Relaxed crystal structures

DyPtGe2 (Immm), relaxed in r2SCAN:
{"group": "Immm", "cell": {"a": 4.3, "b": 8.69, "c": 16.456}, "sites": [["Dy", "4i", 0, 0, 0.2995], ["Dy", "4h", 0, 0.2392, 0.5], ["Pt", "8l", 0, 0.2477, 0.1479], ["Ge", "4i", 0, 0, 0.0724], ["Ge", "4j", 0.5, 0, 0.4263], ["Ge", "8l", 0, 0.3498, 0.2979]]}

Dy2Mg3Ge3 (P63/mmc), relaxed in r2SCAN:
{"group": "P6_3/mmc", "cell": {"a": 4.436, "c": 21.065}, "sites": [["Dy", "4e", 0, 0, 0.1547], ["Mg", "2d", "1/3", "2/3", 0.75], ["Mg", "4f", "1/3", "2/3", 0.0449], ["Ge", "2c", "1/3", "2/3", 0.25], ["Ge", "4f", "1/3", "2/3", 0.9116]]}

Dy2Mg2AuGe3 (P63/mmc), relaxed in r2SCAN:
{"group": "P6_3/mmc", "cell": {"a": 4.378, "c": 21.375}, "sites": [["Dy", "4e", 0, 0, 0.1578], ["Au", "2d", "1/3", "2/3", 0.75], ["Mg", "4f", "1/3", "2/3", 0.0449], ["Ge", "2c", "1/3", "2/3", 0.25], ["Ge", "4f", "1/3", "2/3", 0.9125]]}

Dy2AuCd2Ge3 (P63/mmc), relaxed in r2SCAN:
{"group": "P6_3/mmc", "cell": {"a": 4.392, "c": 21.279}, "sites": [["Dy", "4e", 0, 0, 0.159], ["Au", "2d", "1/3", "2/3", 0.75], ["Cd", "4f", "1/3", "2/3", 0.0461], ["Ge", "2c", "1/3", "2/3", 0.25], ["Ge", "4f", "1/3", "2/3", 0.9113]]}

Dy3Mg6Ge5 (R-3m), relaxed in r2SCAN:
{"group": "R-3m", "cell": {"a": 4.506, "c": 52.384}, "sites": [["Dy", "3b", 0, 0, 0.5], ["Dy", "6c", 0, 0, 0.4287], ["Mg", "6c", 0, 0, 0.6839], ["Mg", "6c", 0, 0, 0.0528], ["Mg", "6c", 0, 0, 0.7968], ["Ge", "3a", 0, 0, 0], ["Ge", "6c", 0, 0, 0.7367], ["Ge", "6c", 0, 0, 0.1338]]}

Li2Dy3Mg4Ge5 (R-3m), relaxed in r2SCAN:
{"group": "R-3m", "cell": {"a": 4.455, "c": 53.342}, "sites": [["Dy", "3b", 0, 0, 0.5], ["Dy", "6c", 0, 0, 0.4265], ["Li", "6c", 0, 0, 0.6819], ["Mg", "6c", 0, 0, 0.0496], ["Mg", "6c", 0, 0, 0.7935], ["Ge", "3a", 0, 0, 0], ["Ge", "6c", 0, 0, 0.7368], ["Ge", "6c", 0, 0, 0.1351]]}

DyAl3Ge3 (R3), relaxed in r2SCAN:
{"group": "R3", "cell": {"a": 7.363, "c": 20.357}, "sites": [["Dy", "3a", 0, 0, 0.088], ["Dy", "3a", 0, 0, 0.9154], ["Ge", "9b", 0.3292, 0.0017, 0.0191], ["Al", "9b", 0.6415, -0.0031, 0.9826], ["Al", "9b", 0.3581, -0.0086, 0.1467], ["Ge", "9b", 0.6851, -0.0014, 0.1874]]}

DyGa3Ge3 (R3), relaxed in r2SCAN:
{"group": "R3", "cell": {"a": 7.297, "c": 20.318}, "sites": [["Dy", "3a", 0, 0, 0.0882], ["Dy", "3a", 0, 0, 0.9155], ["Ge", "9b", 0.3365, 0.0016, 0.0188], ["Ga", "9b", 0.6474, 0.9977, 0.9815], ["Ga", "9b", 0.3609, 1.001, 0.1461], ["Ge", "9b", 0.6783, 0.9903, 0.187]]}

Dy2Ga5Ge7 (P1), relaxed in r2SCAN:
{"group": "P1", "cell": {"a": 7.875, "b": 7.915, "c": 7.901, "alpha": 55.33, "beta": 55.22, "gamma": 55.31}, "sites": [["Dy", "1a", 0.0877, 0.0877, 0.0877], ["Dy", "1a", 0.9154, 0.9124, 0.9171], ["Ge", "1a", 0.3546, 0.676, 0.0179], ["Ge", "1a", 0.0169, 0.3482, 0.6826], ["Ge", "1a", 0.6838, 0.0117, 0.3545], ["Ga", "1a", 0.633, 0.3271, 0.9869], ["Ga", "1a", 0.9818, 0.6282, 0.3362], ["Ga", "1a", 0.3339, 0.9809, 0.6308], ["Ge", "1a", 0.5058, 0.7866, 0.1482], ["Ga", "1a", 0.1425, 0.5062, 0.7829], ["Ga", "1a", 0.7851, 0.1414, 0.5081], ["Ge", "1a", 0.8709, 0.4893, 0.1978], ["Ge", "1a", 0.1976, 0.8602, 0.5001], ["Ge", "1a", 0.4972, 0.2012, 0.8614]]}

Dy2Ga7Ge5 (P1), relaxed in r2SCAN:
{"group": "P1", "cell": {"a": 7.987, "b": 8, "c": 7.997, "alpha": 54.24, "beta": 54.32, "gamma": 54.6}, "sites": [["Dy", "1a", 0.0877, 0.0877, 0.0877], ["Dy", "1a", 0.9121, 0.9158, 0.9186], ["Ga", "1a", 0.3534, 0.6827, 0.0174], ["Ge", "1a", 0.0102, 0.3618, 0.6839], ["Ge", "1a", 0.6757, 0.0217, 0.3551], ["Ga", "1a", 0.6234, 0.3353, 0.9819], ["Ga", "1a", 0.9761, 0.6338, 0.3326], ["Ga", "1a", 0.3233, 0.9899, 0.631], ["Ga", "1a", 0.5018, 0.7838, 0.1431], ["Ga", "1a", 0.141, 0.5101, 0.7861], ["Ga", "1a", 0.7819, 0.1441, 0.5073], ["Ge", "1a", 0.8594, 0.5, 0.2004], ["Ge", "1a", 0.1939, 0.871, 0.4979], ["Ge", "1a", 0.4971, 0.1972, 0.8658]]}

DyZnGa2Ge3 (P1), relaxed in r2SCAN:
{"group": "P1", "cell": {"a": 7.973, "b": 7.905, "c": 7.968, "alpha": 54.7, "beta": 54.44, "gamma": 55}, "sites": [["Dy", "1a", 0.0877, 0.0877, 0.0877], ["Dy", "1a", 0.9049, 0.9153, 0.919], ["Ge", "1a", 0.3496, 0.6829, 0.0102], ["Ge", "1a", 0.0169, 0.3475, 0.6808], ["Ge", "1a", 0.6832, 0.0095, 0.3526], ["Zn", "1a", 0.6248, 0.3312, 0.9825], ["Ga", "1a", 0.9845, 0.6179, 0.3294], ["Ga", "1a", 0.3293, 0.9755, 0.6248], ["Zn", "1a", 0.5023, 0.7781, 0.1435], ["Ga", "1a", 0.1403, 0.5072, 0.7783], ["Ga", "1a", 0.7767, 0.1412, 0.5089], ["Ge", "1a", 0.8573, 0.4959, 0.1959], ["Ge", "1a", 0.1884, 0.8662, 0.4944], ["Ge", "1a", 0.4923, 0.1991, 0.8653]]}

Dy2Ga7Ge5 (P1), relaxed in PBEsol:
{"group": "P1", "cell": {"a": 7.942, "b": 7.949, "c": 7.922, "alpha": 54.65, "beta": 54.38, "gamma": 54.65}, "sites": [["Dy", "1a", 0.0875, 0.0875, 0.0875], ["Dy", "1a", 0.9141, 0.9095, 0.9181], ["Ge", "1a", 0.3546, 0.6826, 0.0164], ["Ge", "1a", 0.0189, 0.3521, 0.6813], ["Ge", "1a", 0.6857, 0.0105, 0.3562], ["Ga", "1a", 0.6302, 0.3276, 0.9837], ["Ga", "1a", 0.9834, 0.6257, 0.3278], ["Ga", "1a", 0.3303, 0.9792, 0.6289], ["Ga", "1a", 0.5117, 0.7864, 0.1384], ["Ga", "1a", 0.1415, 0.5067, 0.7881], ["Ga", "1a", 0.7877, 0.1414, 0.5071], ["Ga", "1a", 0.8665, 0.4893, 0.2019], ["Ge", "1a", 0.1975, 0.8625, 0.4944], ["Ge", "1a", 0.4958, 0.1961, 0.865]]}

Dy2Ga5Al2Ge5 (P1), relaxed in PBEsol:
{"group": "P1", "cell": {"a": 7.953, "b": 7.958, "c": 7.911, "alpha": 54.67, "beta": 54.79, "gamma": 55.09}, "sites": [["Dy", "1a", 0.0875, 0.0875, 0.0875], ["Dy", "1a", 0.9104, 0.9071, 0.9194], ["Ge", "1a", 0.3459, 0.6871, 0.0183], ["Ge", "1a", 0.0165, 0.3492, 0.6835], ["Ge", "1a", 0.6906, 0.0077, 0.3488], ["Al", "1a", 0.6269, 0.3339, 0.982], ["Ga", "1a", 0.9817, 0.6229, 0.3296], ["Al", "1a", 0.3326, 0.9827, 0.6264], ["Ga", "1a", 0.5071, 0.7855, 0.1426], ["Ga", "1a", 0.1419, 0.5061, 0.7872], ["Ga", "1a", 0.7854, 0.1372, 0.5074], ["Ga", "1a", 0.8625, 0.4877, 0.2023], ["Ge", "1a", 0.1936, 0.8648, 0.4964], ["Ge", "1a", 0.4962, 0.1953, 0.8632]]}
